Relaxed point defects in GaZnLiS3 (Cm)

Each is one defect in a periodic cell, named by the atoms that it adds and removes. Nearby atoms may have rearranged, and its site needn't be the most stable one. Unless it was free, the lattice is the bulk crystal's, which may come from another functional.

P in place of one S atom (Ga12Li12PS35Zn12, charge +1), loosely relaxed in r2SCAN+rVV10:
72
Lattice="0 -11.4073 0 -9.8843 -5.7037 -0.0344 0.0002 0 -12.4603" pbc="T T T"
Ga -4.392 -11.44 -12.456
Zn -7.727 -13.261 -12.443
Zn -7.654 -9.46 -12.395
Zn -1.036 -9.508 -12.43
Zn -4.339 -7.665 -12.426
Ga -1.133 -5.686 -12.414
Zn -1.084 -1.874 -12.351
P -7.205 -5.089 -10.26
S -5.23 -4.076 -10.309
S -7.828 -13.118 -10.162
S -4.316 -11.561 -10.195
S -1.09 -9.616 -10.149
S -7.706 -9.44 -10.111
S -4.273 -7.77 -10.119
S -1.107 -5.642 -10.149
S -1.118 -1.885 -10.068
Ga -2.173 -11.427 -9.477
Ga -8.829 -11.258 -9.492
Li -5.658 -13.299 -9.355
Li -5.478 -9.668 -9.394
Li -8.787 -7.51 -9.375
Li -2.319 -3.773 -9.389
Li -8.882 -14.985 -9.266
Li -2.065 -7.648 -9.347
Ga -5.544 -6.248 -9.26
S -8.814 -11.375 -7.1
S -2.206 -11.408 -7.089
S -5.444 -13.305 -6.996
S -5.443 -9.578 -6.994
S -8.738 -7.553 -7.011
S -2.119 -7.585 -6.969
S -5.454 -5.796 -7.003
S -2.165 -3.837 -7.012
S -8.72 -15.246 -6.945
Zn -7.647 -13.296 -6.166
Ga -4.384 -11.435 -6.211
Zn -7.645 -9.468 -6.161
Ga -7.679 -5.717 -6.192
Ga -1.107 -5.694 -6.19
Zn -1.065 -1.916 -6.154
Zn -1.047 -9.493 -6.118
Zn -4.296 -7.727 -6.11
Zn -4.324 -3.769 -6.139
S -4.336 -11.445 -3.957
S -7.739 -13.227 -3.898
S -1.124 -9.577 -3.854
S -7.726 -9.51 -3.889
S -4.376 -7.652 -3.854
S -7.613 -5.733 -3.949
S -1.062 -5.674 -3.934
S -4.431 -3.883 -3.883
S -1.123 -1.894 -3.875
Ga -8.786 -11.364 -3.299
Ga -2.175 -11.442 -3.284
Ga -5.437 -5.783 -3.337
Li -8.772 -15.201 -3.22
Li -5.523 -13.334 -3.182
Li -5.515 -9.557 -3.14
Li -8.811 -7.589 -3.106
Li -2.158 -7.608 -3.132
Li -2.233 -3.791 -3.084
S -5.476 -5.792 -0.962
S -2.227 -11.42 -0.875
S -8.858 -11.335 -0.882
S -8.736 -15.205 -0.837
S -5.511 -13.263 -0.787
S -5.455 -9.572 -0.742
S -2.133 -7.573 -0.737
S -8.744 -7.513 -0.69
S -2.227 -3.807 -0.658
Zn -4.48 -3.826 -0.108
Ga -7.619 -5.635 -0.047

P in place of one S atom (Ga12Li12PS35Zn12, charge +3), relaxed in r2SCAN+rVV10:
72
Lattice="0 -11.4073 0 -9.8843 -5.7037 -0.0344 0.0002 0 -12.4603" pbc="T T T"
Zn -7.601 -9.673 -12.378
Zn -0.959 -9.413 -12.417
Zn -4.352 -7.577 -12.421
Ga -7.59 -5.835 -12.439
Ga -1.126 -5.687 -12.425
Zn -4.348 -3.797 -12.396
Zn -1.004 -1.878 -12.402
S -4.118 -11.193 -10.239
S -7.472 -10.548 -10.21
S -7.521 -6.159 -10.223
S -1.109 -5.586 -10.165
S -4.371 -7.541 -10.145
S -4.617 -3.706 -10.14
S -0.945 -1.765 -10.071
S -0.857 -9.363 -9.97
Li -5.533 -13.013 -9.501
Li -8.517 -8.374 -9.548
Ga -5.424 -5.682 -9.532
Ga -2.111 -11.419 -9.398
Li -5.498 -9.449 -9.398
Li -2.237 -7.467 -9.369
Li -2.329 -3.643 -9.417
P -8.753 -14.436 -9.288
Ga -9.042 -11.918 -9.279
Li -9.355 -5.862 -8.879
S -8.828 -15.008 -7.168
S -5.502 -13.146 -7.062
S -2.201 -11.307 -7.073
S -8.766 -7.469 -7.11
S -5.475 -5.594 -7.147
S -8.893 -11.322 -7.007
S -5.466 -9.43 -7.032
S -2.22 -7.421 -7.013
S -2.174 -3.702 -7.009
Ga -7.597 -5.676 -6.32
Ga -4.438 -11.292 -6.229
Zn -7.639 -9.399 -6.2
Zn -1.23 -9.298 -6.151
Zn -4.396 -7.53 -6.155
Zn -4.368 -3.639 -6.185
Zn -7.6 -13.083 -6.073
Ga -1.209 -5.573 -6.141
Zn -1.068 -1.857 -6.103
S -7.654 -5.577 -4.089
S -4.299 -11.297 -3.981
S -7.759 -9.478 -3.95
S -1.096 -9.439 -3.913
S -4.469 -7.501 -3.898
S -1.144 -5.615 -3.904
S -4.443 -3.738 -3.919
S -7.745 -13.197 -3.819
S -1.08 -1.788 -3.847
Ga -8.861 -11.303 -3.356
Ga -5.476 -5.61 -3.354
Ga -2.124 -11.32 -3.323
Li -5.453 -13.183 -3.19
Li -5.549 -9.439 -3.173
Li -8.814 -15.174 -3.127
Li -2.256 -7.553 -3.127
Li -8.745 -7.516 -3.146
Li -2.248 -3.675 -3.101
S -8.861 -11.417 -0.961
S -2.095 -11.334 -0.869
S -5.479 -5.677 -0.921
S -5.31 -13.205 -0.758
S -5.432 -9.501 -0.772
S -8.649 -15.308 -0.682
Zn -7.557 -13.312 -0.746
S -8.674 -7.704 -0.719
S -2.124 -7.58 -0.719
S -2.14 -3.79 -0.696
Ga -4.266 -11.288 -0.056

P in place of one S atom (Ga12Li12PS35Zn12, atomic moments summing to 0.6 μB), loosely relaxed in r2SCAN+rVV10:
72
Lattice="0 -11.4073 0 -9.8843 -5.7037 -0.0344 0.0002 0 -12.4603" pbc="T T T"
Ga -7.702 -5.695 -12.458
Zn -7.664 -13.316 -12.41
Ga -4.405 -11.397 -12.44
Zn -7.659 -9.479 -12.411
Zn -1.078 -9.482 -12.386
Zn -4.37 -7.6 -12.405
Ga -1.106 -5.697 -12.429
Zn -4.374 -3.777 -12.406
Zn -1.073 -1.911 -12.383
S -4.352 -11.405 -10.179
S -7.645 -5.698 -10.214
S -1.05 -5.706 -10.17
S -7.73 -13.272 -10.131
S -7.733 -9.543 -10.133
S -1.144 -9.547 -10.111
S -4.436 -7.565 -10.143
S -4.438 -3.845 -10.144
S -1.14 -1.865 -10.103
Ga -8.773 -11.408 -9.535
Ga -2.188 -11.408 -9.513
Ga -5.487 -5.707 -9.475
Li -8.81 -15.215 -9.391
Li -5.507 -13.32 -9.391
Li -5.51 -9.488 -9.384
Li -8.8 -7.59 -9.391
Li -2.234 -7.607 -9.372
Li -2.231 -3.804 -9.385
S -8.804 -11.388 -7.123
S -2.233 -11.404 -7.101
P -5.498 -5.725 -7.115
S -8.781 -15.215 -6.994
S -5.454 -13.279 -6.988
S -5.444 -9.507 -6.978
S -2.136 -7.576 -6.972
S -8.751 -7.54 -6.99
S -2.145 -3.832 -6.986
Zn -7.673 -13.312 -6.185
Ga -4.397 -11.39 -6.21
Zn -7.663 -9.459 -6.186
Ga -1.091 -5.705 -6.205
Ga -7.655 -5.64 -6.22
Zn -4.342 -3.786 -6.151
Zn -1.068 -1.886 -6.154
Zn -1.073 -9.486 -6.14
Zn -4.339 -7.549 -6.146
S -4.355 -11.413 -3.952
S -7.732 -13.267 -3.905
S -1.149 -9.554 -3.866
S -7.736 -9.539 -3.907
S -4.422 -7.572 -3.863
S -7.669 -5.692 -3.945
S -1.045 -5.707 -3.945
S -4.446 -3.866 -3.886
S -1.161 -1.871 -3.88
Ga -8.771 -11.404 -3.298
Ga -2.197 -11.411 -3.265
Ga -5.515 -5.732 -3.267
Li -8.815 -15.196 -3.156
Li -5.523 -13.317 -3.158
Li -5.525 -9.51 -3.155
Li -8.818 -7.604 -3.165
Li -2.207 -7.6 -3.134
Li -2.219 -3.826 -3.138
S -8.814 -11.401 -0.891
S -2.231 -11.41 -0.865
S -5.526 -5.696 -0.881
S -8.759 -15.234 -0.771
S -5.46 -13.263 -0.767
S -5.454 -9.534 -0.765
S -8.76 -7.569 -0.775
S -2.161 -3.833 -0.752
S -2.158 -7.563 -0.749

P in place of one S atom (Ga12Li12PS35Zn12, charge +2, atomic moments summing to 0.5 μB), loosely relaxed in r2SCAN+rVV10:
72
Lattice="0 -11.4073 0 -9.8843 -5.7037 -0.0344 0.0002 0 -12.4603" pbc="T T T"
Ga -1.148 -5.703 -12.453
Zn -1.079 -9.464 -12.363
Zn -4.38 -7.597 -12.409
Ga -7.643 -5.686 -12.426
Zn -4.368 -3.81 -12.433
Zn -1.074 -1.909 -12.361
P -7.473 -12.361 -10.376
S -7.604 -10.235 -10.338
S -4.227 -11.408 -10.22
S -7.671 -5.708 -10.166
S -4.531 -3.852 -10.16
S -1.112 -9.489 -10.081
S -4.59 -7.615 -10.14
S -1.27 -5.7 -10.149
S -1.091 -1.895 -10.08
Ga -2.072 -11.404 -9.463
Ga -5.516 -5.717 -9.468
Li -8.795 -15.235 -9.371
Li -2.398 -7.662 -9.359
Li -8.767 -7.642 -9.388
Li -5.233 -13.289 -9.265
Li -5.44 -9.597 -9.333
Li -2.335 -3.725 -9.34
Ga -9.247 -11.641 -9.145
S -2.224 -11.399 -7.087
S -5.534 -5.689 -7.095
S -8.763 -15.21 -7.013
S -5.51 -13.244 -6.958
S -5.49 -9.538 -6.987
S -8.763 -7.566 -7.018
S -2.201 -7.562 -6.976
S -2.209 -3.806 -6.964
S -8.923 -11.39 -6.939
Ga -4.403 -11.384 -6.201
Zn -4.4 -7.612 -6.165
Ga -7.714 -5.685 -6.231
Zn -7.686 -13.351 -6.094
Zn -1.09 -9.462 -6.14
Zn -7.647 -9.395 -6.114
Ga -1.269 -5.682 -6.104
Zn -4.404 -3.761 -6.147
Zn -1.083 -1.908 -6.135
S -4.316 -11.393 -3.957
S -7.678 -5.693 -3.974
S -7.77 -9.556 -3.864
S -1.121 -9.526 -3.871
S -4.473 -7.572 -3.896
S -1.153 -5.694 -3.871
S -4.471 -3.84 -3.883
S -1.118 -1.866 -3.865
S -7.769 -13.272 -3.841
Ga -8.86 -11.414 -3.341
Ga -2.148 -11.4 -3.299
Ga -5.514 -5.707 -3.316
Li -5.514 -13.272 -3.232
Li -5.525 -9.521 -3.197
Li -8.818 -15.216 -3.099
Li -8.805 -7.59 -3.124
Li -2.271 -7.636 -3.131
Li -2.266 -3.748 -3.125
S -8.866 -11.4 -0.935
S -2.139 -11.396 -0.874
S -5.514 -5.706 -0.891
S -5.336 -13.264 -0.844
S -5.381 -9.557 -0.803
S -8.713 -15.19 -0.663
S -8.726 -7.57 -0.696
S -2.175 -7.575 -0.735
S -2.155 -3.82 -0.729
Zn -7.542 -13.248 -0.226
Zn -7.598 -9.517 -0.203
Ga -4.297 -11.404 -0.027

P in place of one S atom (Ga12Li12PS35Zn12, charge -1), loosely relaxed in r2SCAN+rVV10:
72
Lattice="0 -11.4073 0 -9.8843 -5.7037 -0.0344 0.0002 0 -12.4603" pbc="T T T"
Ga -4.409 -11.423 -12.462
Ga -7.708 -5.701 -12.475
Zn -7.676 -9.494 -12.399
Zn -1.035 -9.476 -12.392
Zn -4.357 -7.628 -12.376
Ga -1.103 -5.691 -12.422
Zn -4.371 -3.758 -12.407
Zn -1.082 -1.912 -12.395
Zn -7.655 -13.329 -12.268
S -4.363 -11.395 -10.201
S -7.641 -5.752 -10.215
S -1.036 -5.65 -10.186
S -7.779 -9.528 -10.14
S -1.156 -9.538 -10.115
S -4.425 -7.582 -10.096
S -4.395 -3.872 -10.132
S -1.157 -1.844 -10.113
P -7.658 -13.41 -10.033
Ga -8.689 -11.525 -9.617
Ga -2.213 -11.388 -9.538
Ga -5.484 -5.708 -9.539
Li -8.854 -15.295 -9.371
Li -5.425 -13.315 -9.36
Li -5.57 -9.507 -9.402
Li -8.831 -7.613 -9.395
Li -2.179 -7.551 -9.397
Li -2.197 -3.793 -9.367
S -8.84 -11.374 -7.097
S -2.234 -11.393 -7.115
S -5.53 -5.692 -7.118
S -8.766 -15.257 -6.979
S -5.444 -13.264 -6.967
S -5.46 -9.533 -6.986
S -8.763 -7.562 -6.995
S -2.165 -7.561 -6.982
S -2.168 -3.828 -6.97
Zn -7.69 -13.277 -6.231
Ga -4.397 -11.394 -6.21
Zn -7.684 -9.498 -6.18
Zn -1.084 -9.482 -6.158
Zn -4.374 -7.6 -6.18
Ga -7.7 -5.7 -6.215
Ga -1.098 -5.694 -6.192
Zn -4.375 -3.778 -6.164
Zn -1.087 -1.896 -6.166
S -7.641 -5.713 -3.956
S -7.744 -13.261 -3.937
S -4.351 -11.394 -3.948
S -7.737 -9.546 -3.901
S -1.152 -9.541 -3.879
S -4.435 -7.573 -3.895
S -1.06 -5.695 -3.931
S -4.446 -3.852 -3.886
S -1.146 -1.857 -3.885
Ga -8.782 -11.409 -3.28
Ga -2.19 -11.404 -3.271
Ga -5.481 -5.717 -3.275
Li -8.808 -15.201 -3.194
Li -5.53 -13.302 -3.184
Li -8.816 -7.607 -3.169
Li -5.526 -9.498 -3.146
Li -2.22 -7.595 -3.137
Li -2.227 -3.792 -3.149
S -8.819 -11.414 -0.9
S -2.222 -11.396 -0.879
S -5.512 -5.713 -0.878
S -8.746 -15.262 -0.817
S -5.445 -13.273 -0.806
S -5.456 -9.54 -0.756
S -8.766 -7.575 -0.784
S -2.162 -3.83 -0.767
S -2.161 -7.568 -0.748
